Relaxed surfaces of ZrSc2Co (Cmcm)

Miller indices refer to the conventional cell with roughly a = 3.3 Å, b = 10.9 Å, c = 8.9 Å. A slab's termination, or an adsorbate's site, needn't be the most stable one. Unless it was free, the lattice is the bulk crystal's, which may come from another functional.

A (010) slab (4 Co, 8 Sc and 4 Zr atoms), relaxed in r2SCAN:
16
Lattice="3.3022 0 0 0 8.8716 0 0 0 24.3564" pbc="T T F"
Zr 0 2.218 7.675
Sc 1.651 5.053 8.191
Sc 1.651 8.254 8.191
Co 1.651 2.218 9.389
Co 0 6.654 9.397
Sc 0 0.613 10.665
Sc 0 3.823 10.665
Zr 1.651 6.654 11.287
Zr 1.651 2.218 13.07
Sc 0 5.048 13.691
Sc 0 8.259 13.691
Co 0 2.218 14.959
Co 1.651 6.654 14.967
Sc 1.651 0.618 16.166
Sc 1.651 3.818 16.166
Zr 0 6.654 16.682

A (010) slab with H added as an adsorbate (8 Co, 1 H, 16 Sc and 8 Zr atoms), relaxed in r2SCAN with the first 16 atoms held:
33
Lattice="6.6043 0 0 0 8.8716 0 0 0 24.3564" pbc="T T F"
Zr 0 2.218 6.425
Zr 3.302 2.218 6.425
Sc 1.651 5.053 6.941
Sc 4.953 5.053 6.941
Sc 1.651 8.254 6.941
Sc 4.953 8.254 6.941
Co 1.651 2.218 8.139
Co 4.953 2.218 8.139
Co 0 6.654 8.147
Co 3.302 6.654 8.147
Sc 0 0.613 9.415
Sc 3.302 0.613 9.415
Sc 0 3.823 9.415
Sc 3.302 3.823 9.415
Zr 1.651 6.654 10.037
Zr 4.953 6.654 10.037
Zr 1.689 2.188 11.811
Zr 4.915 2.188 11.811
Sc 0 5.034 12.401
Sc 3.302 5.05 12.416
Sc 0 8.248 12.487
Sc 3.302 8.214 12.515
Co 0 2.495 13.616
Co 3.302 2.475 13.701
Co 1.606 6.567 13.751
Co 4.998 6.567 13.751
Sc 1.59 0.806 14.882
Sc 5.014 0.806 14.882
Sc 1.645 4.028 14.885
Sc 4.959 4.028 14.885
Zr 3.302 6.84 15.401
Zr 0 7.031 15.475
H 0 0.127 16.1

A (010) slab with H added as an adsorbate (8 Co, 1 H, 16 Sc and 8 Zr atoms), relaxed in r2SCAN with the first 16 atoms held:
33
Lattice="6.6043 0 0 0 8.8716 0 0 0 24.3564" pbc="T T F"
Zr 0 2.218 6.425
Zr 3.302 2.218 6.425
Sc 1.651 5.053 6.941
Sc 4.953 5.053 6.941
Sc 1.651 8.254 6.941
Sc 4.953 8.254 6.941
Co 1.651 2.218 8.139
Co 4.953 2.218 8.139
Co 0 6.654 8.147
Co 3.302 6.654 8.147
Sc 0 0.613 9.415
Sc 3.302 0.613 9.415
Sc 0 3.823 9.415
Sc 3.302 3.823 9.415
Zr 1.651 6.654 10.037
Zr 4.953 6.654 10.037
Zr 1.651 2.204 11.822
Zr 4.953 2.185 11.795
Sc 3.318 5.042 12.42
Sc 6.588 5.042 12.42
Sc 3.309 8.241 12.515
Sc 6.597 8.241 12.515
Co 3.309 2.508 13.673
Co 6.597 2.508 13.673
Co 1.651 6.575 13.731
Co 4.953 6.578 13.77
Sc 4.953 0.855 14.807
Sc 1.651 0.826 14.891
Sc 1.651 4.089 14.892
Sc 4.953 4.084 14.923
Zr 0.047 7.024 15.47
Zr 3.255 7.024 15.47
H 1.651 8.181 16.385

A (010) slab (8 Co, 16 Sc and 8 Zr atoms), relaxed in r2SCAN with the first 16 atoms held:
32
Lattice="6.6043 0 0 0 8.8716 0 0 0 24.3564" pbc="T T F"
Zr 0 2.218 6.425
Zr 3.302 2.218 6.425
Sc 1.651 5.053 6.941
Sc 4.953 5.053 6.941
Sc 1.651 8.254 6.941
Sc 4.953 8.254 6.941
Co 1.651 2.218 8.139
Co 4.953 2.218 8.139
Co 0 6.654 8.147
Co 3.302 6.654 8.147
Sc 0 0.613 9.415
Sc 3.302 0.613 9.415
Sc 0 3.823 9.415
Sc 3.302 3.823 9.415
Zr 1.651 6.654 10.037
Zr 4.953 6.654 10.037
Zr 1.651 2.197 11.811
Zr 4.953 2.194 11.816
Sc 0 5.049 12.412
Sc 3.302 5.049 12.412
Sc 3.303 8.246 12.504
Sc 6.603 8.246 12.504
Co 0.002 2.48 13.68
Co 3.3 2.48 13.68
Co 1.651 6.588 13.764
Co 4.953 6.586 13.765
Sc 1.651 0.839 14.873
Sc 4.953 0.839 14.871
Sc 1.651 4.058 14.908
Sc 4.953 4.055 14.911
Zr 0.001 6.954 15.454
Zr 3.301 6.954 15.454

A (010) slab with N added as an adsorbate (8 Co, 1 N, 16 Sc and 8 Zr atoms), relaxed in r2SCAN with the first 16 atoms held:
33
Lattice="6.6043 0 0 0 8.8716 0 0 0 24.3564" pbc="T T F"
Zr 0 2.218 6.425
Zr 3.302 2.218 6.425
Sc 1.651 5.053 6.941
Sc 4.953 5.053 6.941
Sc 1.651 8.254 6.941
Sc 4.953 8.254 6.941
Co 1.651 2.218 8.139
Co 4.953 2.218 8.139
Co 0 6.654 8.147
Co 3.302 6.654 8.147
Sc 0 0.613 9.415
Sc 3.302 0.613 9.415
Sc 0 3.823 9.415
Sc 3.302 3.823 9.415
Zr 1.651 6.654 10.037
Zr 4.953 6.654 10.037
Zr 1.696 2.256 11.804
Zr 4.908 2.256 11.804
Sc 0 8.286 12.392
Sc 3.302 8.27 12.396
Sc 0 5.08 12.468
Sc 3.302 5.096 12.547
Co 0 1.977 13.567
Co 3.302 1.99 13.68
Co 1.626 6.756 13.71
Co 4.978 6.756 13.71
Sc 1.664 0.494 14.842
Sc 4.941 0.494 14.842
Sc 1.578 3.722 14.989
Sc 5.027 3.722 14.989
Zr 3.302 6.595 15.388
Zr 0 6.489 15.542
N 0 4.543 15.922

A (010) slab with N added as an adsorbate (8 Co, 1 N, 16 Sc and 8 Zr atoms), relaxed in r2SCAN with the first 16 atoms held:
33
Lattice="6.6043 0 0 0 8.8716 0 0 0 24.3564" pbc="T T F"
Zr 0 2.218 6.425
Zr 3.302 2.218 6.425
Sc 1.651 5.053 6.941
Sc 4.953 5.053 6.941
Sc 1.651 8.254 6.941
Sc 4.953 8.254 6.941
Co 1.651 2.218 8.139
Co 4.953 2.218 8.139
Co 0 6.654 8.147
Co 3.302 6.654 8.147
Sc 0 0.613 9.415
Sc 3.302 0.613 9.415
Sc 0 3.823 9.415
Sc 3.302 3.823 9.415
Zr 1.651 6.654 10.037
Zr 4.953 6.654 10.037
Zr 1.763 2.218 11.739
Zr 4.841 2.218 11.739
Sc 0 5.047 12.456
Sc 3.302 5.035 12.537
Sc 0 8.264 12.454
Sc 3.302 8.269 12.53
Co 0 2.273 13.354
Co 3.302 2.245 13.763
Co 1.645 6.661 13.755
Co 4.959 6.661 13.755
Sc 1.54 0.741 14.982
Sc 5.065 0.741 14.982
Sc 1.536 3.739 14.993
Sc 5.068 3.739 14.993
N 0 2.232 15.354
Zr 0 6.682 15.455
Zr 3.302 6.679 15.463
